Relaxed structures: Fm-3m ZrO2(111) on Pnma SnSe(100)

7 cells of ZrO2(111) on 4 of SnSe(100), with [12-3] along [001]; the film is strained by −0.1% and −3.0% in the plane and +1.9% along its normal. The learned potential PET-MAD placed the film on the substrate, for up to three pairs of terminations. DFT then relaxed up to 6 Å on each side of the interface, with the rest of the substrate held and the rest of the film rigid, and the same atoms of each slab alone.

The interface (98 O, 32 Se, 32 Sn and 49 Zr atoms), relaxed in r2SCAN+rVV10:
211
Lattice="0 9.2161 0 -8.2244 -4.6081 0 0 0 56" pbc="T T F"
Sn -5.156 -0.482 6.761
Sn -1.044 -0.482 6.761
Sn -5.156 4.126 6.761
Sn -1.044 4.126 6.761
Se -7.212 -2.338 7.066
Se -7.212 2.27 7.066
Se -3.1 2.27 7.066
Se -3.1 6.878 7.066
Se -5.158 -0.033 9.463
Se -1.046 -0.033 9.463
Se -5.158 4.575 9.463
Se -1.046 4.575 9.463
Sn -7.215 -2.798 9.765
Sn -7.215 1.81 9.765
Sn -3.103 1.81 9.765
Sn -3.103 6.418 9.765
Sn -5.14 -1.739 12.525
Sn -5.14 2.869 12.525
Sn -1.028 2.869 12.525
Sn -1.028 7.477 12.525
Se -7.196 0.089 12.86
Se -3.084 0.089 12.86
Se -7.196 4.697 12.86
Se -3.084 4.697 12.86
Se -5.14 -2.216 15.25
Se -5.14 2.393 15.25
Se -1.028 2.393 15.25
Se -1.028 7.001 15.25
Sn -7.196 0.565 15.585
Sn -3.084 0.565 15.585
Sn -7.196 5.173 15.585
Sn -3.084 5.173 15.585
Sn -5.14 -0.565 18.268
Sn -1.028 -0.565 18.268
Sn -5.14 4.043 18.268
Sn -1.028 4.043 18.268
Se -7.196 -2.393 18.603
Se -7.196 2.215 18.603
Se -3.084 2.216 18.603
Se -3.084 6.824 18.603
Se -5.14 -0.089 20.993
Se -1.028 -0.089 20.993
Se -5.14 4.52 20.993
Se -1.028 4.519 20.993
Sn -7.196 -2.869 21.328
Sn -7.196 1.739 21.328
Sn -3.084 1.739 21.328
Sn -3.084 6.347 21.328
Sn -5.173 2.822 24.016
Sn -1.054 2.82 24.004
Sn -5.158 -1.842 24.11
Sn -1.056 7.375 24.125
Se -7.237 4.641 24.31
Se -3.109 4.659 24.28
Se -7.207 0.022 24.375
Se -3.111 0.006 24.427
Se -5.213 2.392 26.749
Se -1.067 2.361 26.702
Se -5.146 -2.352 26.802
Se -1.044 6.885 26.847
Sn -3.079 4.984 27.009
Sn -7.222 5.056 26.997
Sn -7.19 0.479 27.065
Sn -3.125 0.598 27.067
O -7.14 1.816 29.749
O -2.458 5.75 29.745
O -4.818 -0.812 29.805
O -1.259 -0.147 29.773
O -3.594 2.468 29.764
O -0.096 3.122 29.8
O -5.937 5.097 29.754
Zr -0.905 7.109 30.547
Zr -7.977 -3.431 30.607
Zr -6.784 -0.151 30.568
Zr -3.264 0.511 30.563
Zr -5.6 3.152 30.574
Zr -2.081 3.801 30.598
Zr -4.446 6.443 30.584
O -6.373 -2.157 31.346
O -2.833 -1.489 31.32
O -5.193 1.173 31.339
O -7.534 3.784 31.327
O -4.015 4.441 31.348
O -0.503 5.125 31.331
O -1.672 1.806 31.356
O -6.789 -0.124 32.746
O -7.966 -3.423 32.769
O -3.267 0.524 32.758
O -5.616 3.176 32.762
O -2.081 3.828 32.76
O -4.433 6.466 32.756
O -0.909 7.131 32.754
Zr -6.392 -2.101 33.53
Zr -2.863 -1.445 33.518
Zr -5.216 1.186 33.516
Zr -1.696 1.842 33.533
Zr -7.566 3.815 33.524
Zr -4.045 4.482 33.526
Zr -0.518 5.144 33.517
O -4.831 -0.79 34.285
O -1.303 -0.132 34.291
O -7.175 1.839 34.283
O -3.65 2.501 34.28
O -0.124 3.161 34.283
O -5.996 5.139 34.286
O -2.473 5.794 34.282
O -6.416 -2.067 35.759
O -2.892 -1.408 35.759
O -5.241 1.225 35.759
O -1.716 1.883 35.759
O -7.591 3.858 35.759
O -4.066 4.516 35.759
O -0.542 5.175 35.759
Zr -4.845 -0.757 36.519
Zr -1.32 -0.099 36.519
Zr -7.194 1.876 36.519
Zr -3.67 2.534 36.519
Zr -0.145 3.192 36.519
Zr -6.02 5.167 36.519
Zr -2.495 5.826 36.519
O -7.974 -3.399 37.278
O -6.799 -0.108 37.278
O -3.274 0.551 37.278
O -5.624 3.184 37.278
O -2.099 3.842 37.278
O -4.449 6.475 37.278
O -0.924 7.134 37.278
O -4.85 -0.75 38.748
O -1.325 -0.092 38.748
O -7.199 1.883 38.748
O -3.675 2.541 38.748
O -0.15 3.2 38.748
O -6.025 5.175 38.748
O -2.5 5.833 38.748
Zr -7.978 -3.39 39.508
Zr -6.803 -0.099 39.508
Zr -3.278 0.559 39.508
Zr -5.628 3.193 39.508
Zr -2.103 3.851 39.508
Zr -4.453 6.484 39.508
Zr -0.928 7.142 39.508
O -6.407 -2.082 40.267
O -2.883 -1.424 40.267
O -5.232 1.209 40.267
O -1.708 1.867 40.267
O -7.582 3.842 40.267
O -4.058 4.501 40.267
O -0.533 5.159 40.267
O -7.983 -3.383 41.738
O -6.808 -0.092 41.738
O -3.283 0.567 41.738
O -5.633 3.2 41.738
O -2.108 3.858 41.738
O -4.458 6.491 41.738
O -0.933 7.149 41.738
Zr -6.411 -2.074 42.497
Zr -2.886 -1.416 42.497
Zr -5.236 1.218 42.497
Zr -1.712 1.876 42.497
Zr -7.586 3.851 42.497
Zr -4.061 4.509 42.497
Zr -0.537 5.167 42.497
O -4.841 -0.766 43.256
O -1.316 -0.107 43.256
O -7.191 1.867 43.256
O -3.666 2.526 43.256
O -0.141 3.184 43.256
O -6.016 5.159 43.256
O -2.491 5.817 43.256
O -6.431 -2.047 44.724
O -2.906 -1.389 44.724
O -5.256 1.244 44.724
O -1.731 1.902 44.724
O -7.606 3.877 44.724
O -4.081 4.536 44.724
O -0.556 5.194 44.724
Zr -4.863 -0.73 45.479
Zr -1.338 -0.072 45.479
Zr -7.213 1.903 45.479
Zr -3.688 2.561 45.479
Zr -0.163 3.22 45.479
Zr -6.038 5.195 45.479
Zr -2.513 5.853 45.479
O -7.994 -3.371 46.245
O -6.819 -0.08 46.245
O -3.294 0.578 46.245
O -5.644 3.212 46.245
O -2.119 3.87 46.245
O -4.469 6.503 46.245
O -0.944 7.161 46.245
O -4.887 -0.695 47.662
O -1.362 -0.037 47.662
O -7.237 1.938 47.662
O -3.712 2.597 47.662
O -0.187 3.255 47.662
O -6.062 5.23 47.662
O -2.537 5.888 47.662
Zr -7.992 -3.362 48.425
Zr -6.817 -0.071 48.425
Zr -3.292 0.588 48.425
Zr -5.642 3.221 48.425
Zr -2.117 3.879 48.425
Zr -4.467 6.512 48.425
Zr -0.942 7.171 48.425
O -6.462 -2.009 49.253
O -2.937 -1.35 49.253
O -5.287 1.283 49.253
O -1.762 1.941 49.253
O -7.637 3.916 49.253
O -4.112 4.574 49.253
O -0.588 5.233 49.253

The strained slab of Fm-3m ZrO2(111) alone (98 O and 49 Zr atoms), relaxed in r2SCAN+rVV10:
147
Lattice="0 9.2161 0 -8.2244 -4.6081 0 0 0 33.6" pbc="T T F"
O -4.814 -0.849 7.054
O -1.29 -0.191 7.054
O -7.163 1.784 7.054
O -3.638 2.443 7.054
O -0.114 3.101 7.054
O -5.989 5.076 7.053
O -2.464 5.734 7.054
Zr -7.983 -3.451 7.876
Zr -6.808 -0.159 7.876
Zr -3.283 0.5 7.876
Zr -5.634 3.132 7.876
Zr -2.109 3.791 7.876
Zr -4.459 6.424 7.876
Zr -0.934 7.082 7.877
O -6.39 -2.162 8.637
O -2.866 -1.503 8.637
O -5.215 1.131 8.637
O -1.69 1.789 8.637
O -7.565 3.763 8.636
O -4.04 4.422 8.637
O -0.515 5.08 8.637
O -7.984 -3.436 10.053
O -6.809 -0.145 10.053
O -3.284 0.514 10.053
O -5.634 3.147 10.053
O -2.109 3.805 10.053
O -4.459 6.439 10.053
O -0.935 7.097 10.053
Zr -6.413 -2.125 10.819
Zr -2.888 -1.467 10.819
Zr -5.238 1.166 10.819
Zr -1.713 1.825 10.819
Zr -7.588 3.8 10.819
Zr -4.063 4.458 10.819
Zr -0.538 5.116 10.819
O -4.846 -0.811 11.579
O -1.322 -0.153 11.579
O -7.196 1.822 11.579
O -3.671 2.48 11.579
O -0.147 3.138 11.579
O -6.021 5.113 11.579
O -2.496 5.771 11.579
O -6.436 -2.09 13.055
O -2.912 -1.431 13.055
O -5.261 1.202 13.055
O -1.737 1.86 13.055
O -7.611 3.835 13.055
O -4.087 4.493 13.055
O -0.562 5.152 13.055
Zr -4.865 -0.78 13.814
Zr -1.34 -0.122 13.814
Zr -7.215 1.853 13.814
Zr -3.69 2.511 13.814
Zr -0.165 3.17 13.814
Zr -6.04 5.144 13.814
Zr -2.515 5.803 13.814
O -7.994 -3.422 14.573
O -6.819 -0.131 14.573
O -3.294 0.528 14.573
O -5.644 3.161 14.573
O -2.119 3.819 14.573
O -4.469 6.452 14.573
O -0.945 7.111 14.573
O -4.87 -0.773 16.044
O -1.345 -0.115 16.044
O -7.22 1.86 16.044
O -3.695 2.518 16.044
O -0.17 3.177 16.044
O -6.045 5.152 16.044
O -2.52 5.81 16.044
Zr -7.998 -3.413 16.803
Zr -6.823 -0.122 16.803
Zr -3.298 0.536 16.803
Zr -5.648 3.17 16.803
Zr -2.123 3.828 16.803
Zr -4.473 6.461 16.803
Zr -0.948 7.119 16.803
O -6.427 -2.105 17.562
O -2.903 -1.447 17.562
O -5.253 1.186 17.562
O -1.728 1.844 17.562
O -7.602 3.819 17.562
O -4.078 4.478 17.562
O -0.553 5.136 17.562
O -8.003 -3.406 19.033
O -6.828 -0.115 19.033
O -3.303 0.543 19.033
O -5.653 3.177 19.033
O -2.128 3.835 19.033
O -4.478 6.468 19.033
O -0.953 7.126 19.033
Zr -6.431 -2.097 19.792
Zr -2.906 -1.439 19.792
Zr -5.256 1.195 19.792
Zr -1.732 1.853 19.792
Zr -7.606 3.828 19.792
Zr -4.082 4.486 19.792
Zr -0.557 5.144 19.792
O -4.861 -0.789 20.551
O -1.336 -0.131 20.551
O -7.211 1.844 20.551
O -3.686 2.503 20.551
O -0.161 3.161 20.551
O -6.036 5.136 20.551
O -2.511 5.794 20.551
O -6.451 -2.07 22.02
O -2.926 -1.412 22.02
O -5.276 1.221 22.02
O -1.751 1.879 22.02
O -7.626 3.854 22.02
O -4.101 4.513 22.02
O -0.576 5.171 22.02
Zr -4.883 -0.753 22.774
Zr -1.358 -0.095 22.774
Zr -7.233 1.88 22.774
Zr -3.708 2.538 22.774
Zr -0.183 3.197 22.774
Zr -6.058 5.172 22.774
Zr -2.533 5.83 22.774
O -8.014 -3.394 23.541
O -6.839 -0.103 23.541
O -3.314 0.555 23.541
O -5.664 3.189 23.541
O -2.139 3.847 23.541
O -4.489 6.48 23.541
O -0.964 7.138 23.541
O -4.907 -0.718 24.957
O -1.382 -0.06 24.957
O -7.257 1.915 24.957
O -3.732 2.574 24.957
O -0.207 3.232 24.957
O -6.082 5.207 24.957
O -2.557 5.865 24.957
Zr -8.012 -3.385 25.72
Zr -6.837 -0.094 25.72
Zr -3.312 0.565 25.72
Zr -5.662 3.198 25.72
Zr -2.137 3.856 25.72
Zr -4.487 6.489 25.72
Zr -0.962 7.148 25.72
O -6.482 -2.032 26.549
O -2.957 -1.373 26.549
O -5.307 1.26 26.549
O -1.782 1.918 26.549
O -7.657 3.893 26.549
O -4.132 4.551 26.549
O -0.608 5.21 26.549
